Relaxed point defects in Cu2CdSiSe4 (Pmn21)

Each is one defect in a periodic cell, named by the atoms that it adds and removes. Nearby atoms may have rearranged, and its site needn't be the most stable one. Unless it was free, the lattice is the bulk crystal's, which may come from another functional.

One interstitial N atom (Cd6Cu12NSe24Si6, charge -2, atomic moments summing to 0.8 μB), loosely relaxed in r2SCAN:
49
Lattice="0 6.8092 -6.5691 8.0161 0 -6.5691 -8.0161 -6.8092 -6.5691" pbc="T T T"
Cu -1.952 -1.305 -16.498
Se -1.868 0.98 -15.684
Se 1.943 0.978 -15.709
Se 0.043 -2.285 -15.593
Cu 2.028 1.022 -13.318
Cu -2.029 1.066 -13.313
Si -4.162 -2.163 -13.248
Si 3.997 4.68 -13.177
Cd -0.068 -2.002 -12.619
Se 3.918 2.437 -12.616
Se -5.996 -1.108 -12.339
Se 2.43 -1.119 -12.292
Se -2.507 -1.033 -12.273
Se 0.014 1.858 -12.311
Se 5.859 5.729 -12.331
Se 0.012 -4.623 -12.044
N -0.011 -0.758 -10.628
Si -0.019 0.885 -10.255
Cd -3.988 -4.405 -9.969
Cd 3.978 2.428 -9.969
Cd -3.931 2.476 -9.958
Cu -5.953 -1.31 -9.931
Cu 1.851 5.818 -9.762
Si 0.041 -4.708 -9.733
Cu 1.666 -1.247 -9.691
Cu -1.52 -1.342 -9.552
Se -0.083 4.511 -9.404
Se -3.794 -1.982 -8.957
Se 6.168 1.247 -8.958
Se 1.852 1.252 -8.952
Se -6.188 -5.549 -8.944
Se 3.907 -1.901 -8.894
Se -1.871 1.234 -8.913
Se 3.911 4.865 -8.945
Se 0.134 -2.812 -8.52
Cd -0.066 4.427 -6.859
Si -3.85 -2.18 -6.663
Cu 1.94 1.247 -6.568
Cu -6.04 -5.572 -6.523
Cu 6.063 1.238 -6.535
Cu -2.015 1.327 -6.52
Se -3.941 -4.403 -6.04
Se 3.961 2.412 -6.049
Cd 0.074 -2.376 -5.656
Se -2.138 -0.969 -5.715
Se 2.288 -0.96 -5.645
Se -0.007 2.116 -5.476
Cu -2.032 -1.015 -3.25
Si -0.003 2.367 -3.192

One interstitial N atom (Cd6Cu12NSe24Si6, atomic moments summing to 0.8 μB), loosely relaxed in r2SCAN:
49
Lattice="0 6.8092 -6.5691 8.0161 0 -6.5691 -8.0161 -6.8092 -6.5691" pbc="T T T"
Cu -1.991 -1.178 -16.433
Se -0.013 -2.412 -15.79
Se -1.785 1.075 -15.556
Se 1.848 1.127 -15.573
Cd -0.293 -2.437 -13.161
Cu -1.894 1.029 -13.175
Cu 2.024 1.489 -13.215
Si 4.047 4.607 -13.074
Si -4.092 -2.246 -13.036
Se 4.072 2.383 -12.477
Se 1.533 -0.658 -12.361
Se 5.851 5.748 -12.253
Se -5.903 -1.158 -12.17
Se 0.049 -4.821 -12.125
Se -2.326 -1.123 -12.133
Se -0.045 2.072 -12.094
N 2.681 -2.053 -11.884
Cu 2.212 -1.238 -10.109
Cd -3.935 2.325 -9.87
Si 0.028 -4.592 -9.844
Cd -3.984 -4.36 -9.754
Si 0.04 2.157 -9.8
Cd 4.054 2.354 -9.809
Cu 2.048 5.633 -9.813
Cu -5.993 -1.204 -9.732
Cu -2.02 -1.25 -9.733
Se 0.063 -2.37 -9.261
Se 0.082 4.367 -9.158
Se 1.872 1.003 -8.992
Se -6.162 -5.733 -8.933
Se -1.772 1.041 -8.93
Se 6.223 1.053 -8.935
Se 4.091 -2.036 -8.799
Se 4.023 4.777 -8.756
Se -4.042 -1.991 -8.573
Cd 0.038 -2.323 -6.619
Cu 2.031 1.108 -6.584
Cu -5.95 -5.701 -6.521
Cu -1.984 1.089 -6.537
Cu 6.01 1.224 -6.54
Cd -0.034 4.359 -6.506
Si -3.975 -2.398 -6.27
Se -3.864 -4.655 -5.925
Se 3.971 2.339 -5.865
Se -2.133 -1.15 -5.621
Se 2.22 -1.126 -5.646
Se 0.029 1.92 -5.504
Cu -1.876 -1.212 -3.249
Si 0.031 2.163 -3.222

One interstitial F atom (Cd6Cu12FSe24Si6, charge -1), loosely relaxed in r2SCAN:
49
Lattice="0 6.8092 -6.5691 8.0161 0 -6.5691 -8.0161 -6.8092 -6.5691" pbc="T T T"
Cu -1.965 -1.057 -16.438
Se -0.031 -2.393 -15.8
Se -1.584 1.163 -15.624
Se 1.871 0.972 -15.448
Cu -1.973 1.158 -13.273
Cd 0.035 -2.449 -13.131
Si -4.009 -2.196 -13.094
Cu 2.014 1.113 -13.065
Si 3.985 4.582 -13.113
Se 3.984 2.367 -12.476
Se -5.825 -1.076 -12.252
Se -2.17 -1.08 -12.285
Se 5.794 5.717 -12.268
Se -0.103 -4.917 -12.219
Se 2.177 -1.119 -12.201
Se 0.007 1.968 -12.074
F 1.816 -3.643 -10.664
Si 0.423 -4.403 -10
Cu -2.075 -1.128 -9.892
Cd -3.799 -4.49 -9.808
Cu -6.029 -1.23 -9.848
Cu 1.921 -1.076 -9.754
Si 0.023 2.232 -9.802
Cd -4.004 2.274 -9.844
Cd 4.075 2.443 -9.833
Cu 2.013 5.646 -9.843
Se -0.008 4.465 -9.211
Se -0.101 -2.275 -9.142
Se -6.142 -5.687 -9.029
Se 6.203 1.068 -8.993
Se 1.869 1.18 -8.958
Se -1.78 1.099 -8.94
Se -4.04 -2.039 -8.803
Se 3.956 -2.038 -8.817
Se 4.034 4.869 -8.807
Cu -6.035 -5.602 -6.632
Cu 1.977 1.148 -6.557
Cu -2.044 1.161 -6.557
Cu 5.872 1.154 -6.607
Cd -0.055 -2.41 -6.529
Si -4.039 -2.249 -6.514
Cd -0.002 4.45 -6.543
Se -3.966 -4.494 -5.981
Se 3.94 2.39 -5.916
Se -2.231 -1.09 -5.672
Se 2.162 -1.121 -5.679
Se -0.023 1.996 -5.542
Cu -2.04 -1.198 -3.275
Si 0.02 2.199 -3.256

One interstitial F atom (Cd6Cu12FSe24Si6, charge +1), loosely relaxed in r2SCAN:
49
Lattice="0 6.8092 -6.5691 8.0161 0 -6.5691 -8.0161 -6.8092 -6.5691" pbc="T T T"
Cu -2.157 -1.064 -16.478
Se -0.167 -2.277 -15.967
Se 1.749 1.114 -15.486
Se -1.906 1.082 -15.364
Se 0.548 -5.205 -13.433
Cd 0.072 -2.545 -13.329
Cu 2.005 1.079 -13.067
Si 3.974 4.669 -13.073
Si -3.89 -2.302 -13.048
Cu -1.877 0.978 -12.986
Cu -5.468 0.904 -12.488
Se 3.96 2.431 -12.536
Se 5.814 5.816 -12.285
Se -2.031 -1.27 -12.188
Se 2.095 -1.194 -12.199
Se -5.72 -1.358 -12.059
Se 0.063 2.019 -12.031
F -0.279 -4.455 -11.086
Cd -3.911 -4.352 -9.878
Cd 3.759 2.571 -9.913
Cu -2.026 -1.255 -9.781
Cu 1.915 -1.106 -9.806
Si -0.069 2.216 -9.757
Cu 1.901 5.721 -9.759
Cu -6.079 -1.185 -9.676
Cd -4.047 2.441 -9.674
Si -0.105 -4.51 -9.458
Se 5.948 1.178 -9.29
Se -0.091 4.467 -9.198
Se -0.025 -2.297 -8.964
Se -1.887 1.051 -8.977
Se 1.76 1.143 -8.909
Se 3.922 -1.91 -8.777
Se -4.07 -2.008 -8.729
Se 3.932 4.927 -8.735
Cu 6.175 1.079 -6.938
Cu -2.058 1.235 -6.603
Cd -0.016 4.54 -6.56
Cu 2.134 1.214 -6.519
Si -4.025 -2.221 -6.44
Cd -0.047 -2.306 -6.319
Se 4.221 2.259 -5.968
Se -3.745 -4.404 -5.744
Se -2.267 -0.994 -5.662
Se 0.022 2.033 -5.703
Se 2.188 -1.02 -5.577
Si -0.251 2.333 -3.481
Cu -2.072 -1.174 -3.284
Se 1.54 1.221 -2.486

One interstitial B atom (BCd6Cu12Se24Si6, charge +3), relaxed in r2SCAN:
49
Lattice="0 6.8092 -6.5691 8.0161 0 -6.5691 -8.0161 -6.8092 -6.5691" pbc="T T T"
Cu -1.928 -1.201 -16.502
Se 0.057 -2.379 -15.788
Se -1.746 1.053 -15.597
Se 1.922 1.118 -15.388
Cd -1.249 -3.106 -13.633
Cu -1.591 0.733 -13.304
Cu 1.962 1.847 -13.137
Si 4.055 4.69 -13.082
Si -4.145 -2.122 -13.021
Se 2.055 -1.253 -12.444
Se 4.107 2.472 -12.448
Se 5.872 5.862 -12.296
Se -5.938 -1.086 -12.09
Se -2.258 -1.148 -12.147
Se -0.084 2.033 -12.066
Se 0.421 -4.393 -11.9
B 2.01 -3.124 -11.791
Cu 2.026 -1.518 -10.099
Cu -1.891 -1.212 -9.81
Si 0.089 2.156 -9.776
Cd 4.016 2.388 -9.791
Cu 2.094 5.625 -9.821
Cd -3.959 -4.45 -9.747
Cu -5.94 -1.143 -9.66
Si 0.108 -4.55 -9.58
Cd -3.814 2.373 -9.502
Se 0.13 4.375 -9.183
Se 1.902 0.934 -9.092
Se 6.291 1.09 -9.061
Se -6.138 -5.734 -8.974
Se 0.051 -2.336 -9.044
Se -1.699 1.013 -8.895
Se -3.898 -1.995 -8.78
Se 4.071 -1.921 -8.801
Se 4.07 4.824 -8.738
Cu 5.656 1.207 -6.807
Cu 2.083 1.122 -6.697
Cu -6.111 -5.827 -6.628
Cd -0.046 4.439 -6.551
Si -3.834 -2.045 -6.522
Cu -1.945 1.238 -6.524
Cd 0.099 -2.297 -6.394
Se 3.927 2.442 -5.844
Se -4.318 -4.17 -5.638
Se -2.099 -0.976 -5.588
Se 2.269 -1.028 -5.624
Se 0.128 2 -5.582
Si 0.114 2.234 -3.317
Cu -1.853 -1.237 -3.219

One interstitial B atom (BCd6Cu12Se24Si6, charge +1), loosely relaxed in r2SCAN:
49
Lattice="0 6.8092 -6.5691 8.0161 0 -6.5691 -8.0161 -6.8092 -6.5691" pbc="T T T"
Cu -1.927 -0.99 -16.439
Se -0.027 -2.387 -15.811
Se -1.488 1.275 -15.653
Se 2.036 0.927 -15.568
Cu 1.909 1.729 -13.354
Cu -1.946 1.121 -13.316
Cd -0.307 -2.654 -13.211
Si -4.046 -2.237 -13.132
Si 3.977 4.558 -13.061
Se 3.994 2.331 -12.482
Se 0.024 -5.118 -12.323
Se -2.252 -1.082 -12.278
Se 5.788 5.683 -12.253
Se -5.867 -1.203 -12.247
Se -0.017 1.882 -12.07
Se 1.898 -1.581 -11.89
B 1.074 -2.735 -10.276
Si 0.494 -4.653 -10.137
Cd -3.797 -4.461 -9.877
Cu -2.339 -0.794 -9.925
Cd -3.948 2.401 -9.895
Cu 2.045 5.651 -9.877
Cu -5.971 -1.365 -9.847
Si 0.063 2.272 -9.799
Cd 4.155 2.494 -9.84
Cu 1.97 -1.053 -9.393
Se -0.274 -1.783 -9.176
Se 0.04 4.495 -9.238
Se -6.081 -5.686 -9.068
Se 6.242 1.067 -9.024
Se -1.8 1.298 -8.871
Se 1.938 1.287 -8.921
Se 4.043 -1.996 -8.777
Se 4.072 4.914 -8.83
Se -4.021 -2.071 -8.706
Cu -5.931 -5.792 -6.679
Cu 5.907 1.077 -6.667
Cd -0.1 -2.505 -6.575
Cd -0.057 4.376 -6.581
Cu -2.032 1.095 -6.488
Cu 2.034 1.111 -6.521
Si -4.101 -2.415 -6.43
Se -3.956 -4.634 -5.969
Se 4.014 2.343 -5.962
Se -2.321 -1.166 -5.673
Se 2.115 -1.173 -5.707
Se 0.012 1.942 -5.551
Cu -1.967 -1.19 -3.318
Si 0.062 2.193 -3.278

One interstitial B atom (BCd6Cu12Se24Si6, charge -1), loosely relaxed in r2SCAN:
49
Lattice="0 6.8092 -6.5691 8.0161 0 -6.5691 -8.0161 -6.8092 -6.5691" pbc="T T T"
Se 0.347 0.387 -18.868
Cu -2.017 -1.063 -16.481
Se -0.014 -2.248 -15.853
Se -1.815 1.2 -15.569
Se 1.785 1.261 -15.539
Cd 0.095 -2.622 -13.17
Cu -2.051 1.143 -13.164
Si -3.805 -2.345 -13.077
Cu 1.93 1.231 -13.144
Si 3.945 4.569 -13.1
Cu -1.658 -5.509 -13.005
Se 3.952 2.341 -12.523
Se -2.022 -1.132 -12.303
Se 2.2 -1.024 -12.272
Se 5.775 5.602 -12.294
Se -0.053 2.038 -12.076
B 0.064 -4.542 -11.922
Se -5.57 -1.647 -11.948
Cd -3.927 -4.277 -9.956
Si -0.027 -4.421 -9.93
Cu -1.935 -1.069 -9.901
Cu 2.009 -1.081 -9.887
Cd -4.027 2.447 -9.855
Cd 4.083 2.451 -9.868
Si 0.012 2.295 -9.8
Cu 2.056 5.787 -9.734
Cu -5.989 -1.02 -9.607
Se 0.043 4.527 -9.179
Se 0.018 -2.239 -9.139
Se -6.117 -5.502 -8.993
Se -1.824 1.188 -8.96
Se 1.85 1.188 -8.989
Se 6.273 1.204 -8.961
Se -3.925 -1.892 -8.753
Se 3.99 -1.929 -8.81
Se 4.05 4.855 -8.773
Cu -6.296 -4.725 -6.667
Cu 2.112 1.124 -6.584
Cu -2.017 1.207 -6.562
Cd -0.009 -2.333 -6.523
Si -3.967 -2.124 -6.478
Cd 0.097 4.368 -6.532
Se 4.237 2.185 -6.04
Se -4.043 -4.378 -5.95
Se 2.18 -1.108 -5.606
Se -2.156 -1.024 -5.603
Se 0.06 1.924 -5.566
Si 0.051 2.329 -3.303
Cu -1.961 -1.078 -3.198

One interstitial B atom (BCd6Cu12Se24Si6, charge -3), loosely relaxed in r2SCAN:
49
Lattice="0 6.8092 -6.5691 8.0161 0 -6.5691 -8.0161 -6.8092 -6.5691" pbc="T T T"
Cu -2.014 -1.142 -16.61
B 1.7 1.434 -16.169
Se 0.007 -2.33 -15.97
Se -1.806 1.125 -15.748
Se 2.226 2.12 -14.358
Cd -0.074 -2.365 -13.328
Cu -1.819 1.19 -13.317
Si 3.818 4.237 -13.332
Si -4.062 -2.233 -13.181
Se -0.043 -4.841 -12.435
Se -2.242 -1.06 -12.395
Cu 2.519 0.928 -12.354
Se 5.642 5.598 -12.417
Se 2.223 -1.384 -12.262
Se -5.877 -1.214 -12.31
Se 4.36 2.356 -11.951
Se 0.083 1.751 -11.921
Cu -5.818 1.222 -11.617
Cd -4.224 2.606 -10.159
Si 0.032 -4.561 -10.145
Cu -2.192 -0.981 -9.979
Cu -6.126 -0.575 -9.854
Cu 2.023 5.646 -9.946
Cd -4.054 -4.41 -9.815
Cu 1.91 -1.236 -9.848
Si -0.167 2.161 -9.722
Se -0.222 -2.285 -9.512
Cd 3.885 2.191 -9.382
Se 0.011 4.418 -9.273
Se 6.247 0.939 -9.138
Se -4.198 -1.873 -8.993
Se 4.057 -1.779 -8.983
Se -2.107 1.24 -8.974
Se 4.021 4.78 -8.891
Se 1.595 0.984 -8.819
Cd 0.193 -2.833 -6.931
Si -3.961 -2.305 -6.752
Cu 5.975 0.968 -6.756
Cu -2.054 1.028 -6.576
Cd -0.129 4.46 -6.607
Se -3.961 -4.555 -6.432
Cu 2.071 1.033 -6.44
Se -2.045 -1.318 -5.972
Se 4.059 2.333 -5.992
Se 2.107 -1.302 -5.779
Se 0.018 1.973 -5.658
Cu -1.93 -1.315 -3.593
Si -0.006 2.205 -3.372
Se 1.76 1.092 -2.496

One interstitial B atom (BCd6Cu12Se24Si6, charge -2, atomic moments summing to 0.6 μB), loosely relaxed in r2SCAN:
49
Lattice="0 6.8092 -6.5691 8.0161 0 -6.5691 -8.0161 -6.8092 -6.5691" pbc="T T T"
Se 0.72 0.269 -18.637
Cu -2.012 -1.056 -16.42
Se 0.005 -2.25 -15.841
Se -1.835 1.242 -15.579
Se 1.786 1.362 -15.403
Cu -1.266 -5.234 -13.203
Cd 0.064 -2.706 -13.163
Cu -2.077 1.143 -13.181
Si -3.786 -2.482 -13.08
Cu 1.949 1.207 -13.018
Si 3.947 4.601 -13.044
Se 3.958 2.369 -12.455
Se -2.072 -1.152 -12.304
Se 2.163 -1.06 -12.228
Se 5.729 5.684 -12.242
Se -0.077 2.031 -12.062
B 0.121 -4.626 -11.882
Se -5.549 -2.253 -11.737
Cd -3.942 -4.224 -10.079
Cu -6.157 -0.696 -10.01
Si -0.009 -4.405 -9.945
Cu -2.062 -1.132 -9.892
Cd -4.061 2.469 -9.868
Cu 1.985 -1.083 -9.84
Si -0.014 2.276 -9.783
Cd 4.105 2.454 -9.798
Cu 2.011 5.764 -9.746
Se 0.008 4.509 -9.178
Se -0.044 -2.217 -9.149
Se -6.099 -5.511 -9.044
Se -1.867 1.177 -8.976
Se 1.84 1.197 -8.968
Se 6.346 1.186 -9.006
Se 3.984 -1.918 -8.771
Se -4.082 -1.836 -8.743
Se 4.009 4.872 -8.741
Cu -6.304 -4.787 -6.728
Cu -2.034 1.241 -6.579
Cd -0.067 -2.343 -6.532
Si -3.992 -2.108 -6.493
Cu 2.175 1.153 -6.536
Cd 0.023 4.562 -6.52
Se 4.431 2.051 -6.181
Se -4.047 -4.365 -5.952
Se 2.122 -1.114 -5.613
Se -2.188 -0.992 -5.615
Se 0.047 1.992 -5.644
Si 0.086 2.35 -3.378
Cu -1.987 -1.094 -3.224

One interstitial B atom (BCd6Cu12Se24Si6, atomic moments summing to 0.8 μB), loosely relaxed in r2SCAN:
49
Lattice="0 6.8092 -6.5691 8.0161 0 -6.5691 -8.0161 -6.8092 -6.5691" pbc="T T T"
Se 0.242 0.452 -18.644
Cu -1.934 -1.049 -16.525
Se 0.045 -2.284 -15.836
Se -1.779 1.191 -15.545
Se 1.815 1.246 -15.543
Cd 0.068 -2.61 -13.161
Si -3.764 -2.335 -13.119
Cu -2.052 1.153 -13.15
Cu 1.944 1.166 -13.148
Si 3.926 4.553 -13.107
Cu -1.679 -5.468 -13.029
Se 3.948 2.33 -12.525
Se -2.015 -1.119 -12.282
Se 2.158 -1.068 -12.261
Se 5.777 5.602 -12.335
Se -5.59 -1.438 -12.228
Se -0.033 2.026 -12.087
B 0.059 -4.481 -11.827
Cd -3.92 -4.316 -9.872
Cu -1.938 -1.094 -9.878
Cu 1.999 -1.077 -9.867
Cu -5.976 -0.992 -9.887
Cd -3.989 2.444 -9.859
Cd 4.087 2.42 -9.878
Si 0.004 -4.358 -9.834
Si 0.024 2.278 -9.81
Cu 2.087 5.737 -9.713
Se 0.041 4.516 -9.219
Se 0.022 -2.203 -9.049
Se -1.807 1.175 -8.961
Se 1.863 1.189 -8.978
Se -6.128 -5.565 -8.946
Se 6.276 1.174 -8.948
Se -3.98 -1.875 -8.811
Se 3.982 -1.941 -8.813
Se 4.126 4.837 -8.819
Cu -6.343 -4.82 -6.639
Cu 2.119 1.121 -6.578
Cu -2.006 1.234 -6.571
Cd 0.058 4.334 -6.583
Si -4.004 -2.121 -6.517
Cd -0.022 -2.31 -6.426
Se -4.067 -4.373 -5.962
Se 4.207 2.227 -5.975
Se 2.196 -1.1 -5.587
Se -2.21 -1.006 -5.628
Se 0.073 1.923 -5.547
Si 0.059 2.293 -3.283
Cu -1.981 -1.097 -3.225

One interstitial B atom (BCd6Cu12Se24Si6, charge +2, atomic moments summing to 0.7 μB), relaxed in r2SCAN:
49
Lattice="0 6.8092 -6.5691 8.0161 0 -6.5691 -8.0161 -6.8092 -6.5691" pbc="T T T"
Cu -1.934 -1.162 -16.423
Se 0.051 -2.352 -15.77
Se -1.801 1.097 -15.558
Se 1.867 1.111 -15.337
Cd -1.071 -3.08 -13.51
Cu -1.749 0.9 -13.232
Cu 1.959 1.809 -13.088
Si 4.071 4.704 -13.05
Si -4.087 -2.135 -13.007
Se 2.092 -1.429 -12.389
Se 4.086 2.49 -12.418
Se -2.213 -1.12 -12.151
Se 5.893 5.852 -12.225
Se -5.902 -1.145 -12.072
Se -0.085 2.062 -12.035
Se 0.47 -4.579 -11.915
B 2.133 -3.388 -11.699
Cu 2.226 -2.146 -10.063
Cd -3.978 -4.38 -9.762
Cu -1.854 -1.073 -9.789
Cd 3.903 2.424 -9.756
Cu 2.111 5.648 -9.842
Si 0.039 2.255 -9.739
Cd -4.02 2.508 -9.697
Si 0.068 -4.547 -9.596
Cu -5.944 -1.133 -9.642
Se 0.109 4.485 -9.189
Se 0.06 -2.315 -9.089
Se 6.242 1.152 -9.06
Se -6.164 -5.692 -9.033
Se 1.797 1.025 -9.026
Se -1.84 1.183 -8.943
Se -3.865 -1.935 -8.824
Se 4.152 -1.787 -8.741
Se 4.061 4.86 -8.716
Cu 5.773 1.198 -6.753
Cu -6.059 -5.966 -6.721
Cu 2.06 1.198 -6.658
Si -3.866 -2.133 -6.569
Cu -2.005 1.234 -6.564
Cd -0.044 4.445 -6.561
Cd 0.098 -2.3 -6.436
Se -4.148 -4.361 -5.908
Se 3.985 2.427 -5.861
Se -2.125 -1.005 -5.657
Se 2.265 -1.008 -5.637
Se 0.06 2.003 -5.588
Cu -1.834 -1.15 -3.292
Si 0.059 2.268 -3.326

One interstitial O atom (Cd6Cu12OSe24Si6, charge -2), loosely relaxed in r2SCAN:
49
Lattice="0 6.8092 -6.5691 8.0161 0 -6.5691 -8.0161 -6.8092 -6.5691" pbc="T T T"
Cu -2.043 -1.092 -16.43
Se -0.052 -2.325 -15.88
Se 1.806 1.062 -15.46
Se -1.865 1.114 -15.434
Cd 0.129 -2.406 -13.15
Si -4.014 -2.214 -13.066
Cu 2.072 1.212 -13.069
Si 3.999 4.618 -13.061
Cu -1.867 1.066 -13.038
Se 4.074 2.396 -12.476
Se -5.81 -1.037 -12.274
Se -2.124 -1.192 -12.235
Se 5.799 5.791 -12.25
Se 2.164 -0.955 -12.068
Se -0.011 -4.883 -11.974
Se 0.086 2.056 -12.033
Cu -5.967 -1.207 -9.871
Cu 1.981 5.601 -9.855
Cd -4.074 -4.342 -9.759
Cu -1.88 -1.219 -9.846
Si 0.016 2.226 -9.757
Cd 4.063 2.356 -9.826
Si -0.015 -4.626 -9.728
Cu 2.043 -1.148 -9.71
Cd -3.984 2.347 -9.704
Se 0.062 -2.407 -9.101
Se -0.024 4.451 -9.149
Se -6.206 -5.779 -9
Se -1.757 1.043 -8.907
Se 1.85 1.138 -8.903
Se 6.237 1.107 -8.922
Se 4.063 -1.995 -8.764
Se -3.935 -1.909 -8.824
Se 3.999 4.799 -8.795
O -5.978 -3.377 -7.229
Si -4.667 -2.58 -6.687
Cu -5.923 -5.465 -6.539
Cu -1.981 1.01 -6.503
Cu 1.987 1.161 -6.505
Cu 5.998 1.258 -6.527
Cd 0.001 4.471 -6.474
Cd -0.227 -2.278 -6.435
Se 3.97 2.368 -5.878
Se -3.797 -4.556 -5.724
Se -2.411 -1.156 -5.691
Se 2.145 -1.128 -5.671
Se -0.016 2.013 -5.517
Cu -1.964 -1.112 -3.374
Si 0.037 2.242 -3.232

One interstitial O atom (Cd6Cu12OSe24Si6), loosely relaxed in r2SCAN:
49
Lattice="0 6.8092 -6.5691 8.0161 0 -6.5691 -8.0161 -6.8092 -6.5691" pbc="T T T"
Cu -2.045 -1.048 -16.488
Se -0.043 -2.323 -15.977
Se 1.762 1.108 -15.529
Se -1.861 1.073 -15.335
Cd 0 -2.32 -13.346
Si -3.944 -2.25 -13.069
Cu 1.961 1.095 -13.11
Si 3.993 4.607 -13.084
Cu -2.037 1.071 -12.954
Se 0.049 -4.9 -12.736
Se 3.949 2.373 -12.524
Se 5.821 5.766 -12.306
Se -2.119 -1.189 -12.154
Se 2.119 -1.158 -12.199
Se -5.758 -1.134 -12.232
Se -0.002 1.977 -12.03
O -0.401 -4.211 -11.081
Cd 3.922 2.447 -9.88
Cd -3.916 -4.427 -9.85
Cu -5.992 -1.155 -9.832
Cu 1.947 -1.17 -9.8
Si -0.027 2.198 -9.756
Cd -4.052 2.412 -9.761
Cu 2.015 5.661 -9.772
Cu -1.967 -1.214 -9.741
Si -0.091 -4.484 -9.512
Se 6.121 1.087 -9.192
Se 0.011 4.436 -9.175
Se -6.205 -5.662 -9.031
Se 0.004 -2.283 -8.893
Se -1.867 1.092 -8.936
Se 1.806 1.102 -8.942
Se -4.037 -2.006 -8.771
Se 3.985 -1.954 -8.791
Se 4.039 4.841 -8.78
Cu 5.977 1.13 -6.833
Cu -5.851 -5.726 -6.644
Cu -2.048 1.186 -6.551
Cu 2.048 1.163 -6.552
Si -4.048 -2.236 -6.486
Cd 0.015 4.457 -6.516
Cd -0.015 -2.335 -6.281
Se 4.059 2.324 -5.94
Se -3.999 -4.449 -5.843
Se -2.271 -1.065 -5.65
Se 2.228 -1.067 -5.597
Se 0.012 1.979 -5.605
Cu -1.979 -1.249 -3.281
Si -0.03 2.233 -3.333

One interstitial O atom (Cd6Cu12OSe24Si6, charge -1, atomic moments summing to 0.9 μB), loosely relaxed in r2SCAN:
49
Lattice="0 6.8092 -6.5691 8.0161 0 -6.5691 -8.0161 -6.8092 -6.5691" pbc="T T T"
Cu -2.014 -1.125 -16.429
Se -0.018 -2.336 -15.836
Se -1.869 1.099 -15.466
Se 1.791 1.062 -15.454
Cd 0.141 -2.449 -13.14
Si -4.002 -2.168 -13.079
Cu -1.824 1.039 -13.078
Cu 2.074 1.209 -13.061
Si 3.986 4.625 -13.062
Se 4.065 2.403 -12.475
Se -5.813 -0.957 -12.282
Se -2.111 -1.191 -12.23
Se -3.703 2.246 -12.241
Se 5.779 5.807 -12.243
Se 2.141 -0.984 -12.112
Se -0.051 -4.906 -11.985
Se 0.085 2.051 -12.039
Cu -5.972 -1.179 -9.875
Cu 1.979 5.554 -9.853
Cd -4.066 -4.353 -9.776
Cu -1.894 -1.214 -9.834
Si 0.007 2.214 -9.756
Cd 4.037 2.367 -9.825
Si -0.021 -4.62 -9.735
Cu 2.041 -1.141 -9.744
Cd -3.993 2.335 -9.63
Se -0.04 4.441 -9.159
Se 0.056 -2.402 -9.126
Se -1.762 1.036 -8.897
Se 1.842 1.131 -8.909
Se 6.21 1.107 -8.93
Se 4.048 -1.986 -8.768
Se -3.953 -1.924 -8.823
Se 4.006 4.815 -8.798
O -5.859 -3.492 -7.109
Cu -5.814 -5.371 -6.579
Si -4.556 -2.568 -6.642
Cd -0.211 -2.289 -6.458
Cu -1.995 1.01 -6.483
Cu 1.952 1.153 -6.507
Cu 5.928 1.276 -6.535
Cd -0.023 4.515 -6.495
Se 3.91 2.42 -5.889
Se -2.418 -1.178 -5.697
Se 2.128 -1.124 -5.668
Se -0.036 2.049 -5.52
Cu -1.983 -1.119 -3.37
Si 0.007 2.239 -3.233
Se 1.792 1.01 -2.468

One interstitial S atom (Cd6Cu12SSe24Si6, charge -2), loosely relaxed in r2SCAN:
49
Lattice="0 6.8092 -6.5691 8.0161 0 -6.5691 -8.0161 -6.8092 -6.5691" pbc="T T T"
Cu -1.893 -1.411 -16.54
Se 0.096 -2.454 -15.707
Se -1.817 0.828 -15.581
Se 1.904 0.774 -15.581
Si -3.987 -2.259 -13.202
Cu -1.943 1.007 -13.168
Cu 1.856 1.039 -13.166
Si 3.96 4.583 -13.218
Cd -0.092 -2.469 -12.948
Se 3.829 2.355 -12.552
Se 5.856 5.581 -12.352
Se -5.876 -1.297 -12.32
Se -0.041 2.19 -12.259
Se -2.283 -1.172 -12.207
Se 2.158 -1.18 -12.212
Se 0.047 -5.021 -12.144
S -0.342 -0.108 -10.066
Cd 4.269 2.518 -9.967
Cu 2.043 5.712 -9.968
Cd -3.79 -4.415 -9.9
Cu -5.848 -1.454 -9.915
Si -0.027 2.039 -9.914
Cd -4.271 2.489 -9.92
Si 0.066 -4.959 -9.819
Cu 1.849 -0.692 -9.789
Se 0.098 4.508 -9.45
Se 0.172 -2.818 -9.351
Se -6.052 -5.677 -9.017
Se 6.266 1.059 -8.992
Se 3.827 -1.82 -8.909
Se 2.066 1.583 -8.914
Se 4.025 4.894 -8.885
Se -3.761 -1.981 -8.813
Cu -2.159 -0.251 -8.812
Se -2.007 2.161 -8.556
Cd -0.023 4.276 -6.854
Cd 0.021 -2.263 -6.807
Cu -5.962 -5.829 -6.597
Cu 6.019 1.053 -6.598
Cu 1.995 1.277 -6.554
Si -4.052 -2.269 -6.547
Cu -2.209 0.945 -6.535
Se -4.01 -4.518 -5.994
Se 4.064 2.323 -5.966
Se 2.195 -1.042 -5.781
Se -2.213 -1.205 -5.645
Se -0.065 1.924 -5.514
Cu -2.003 -1.245 -3.232
Si 0.093 2.162 -3.25
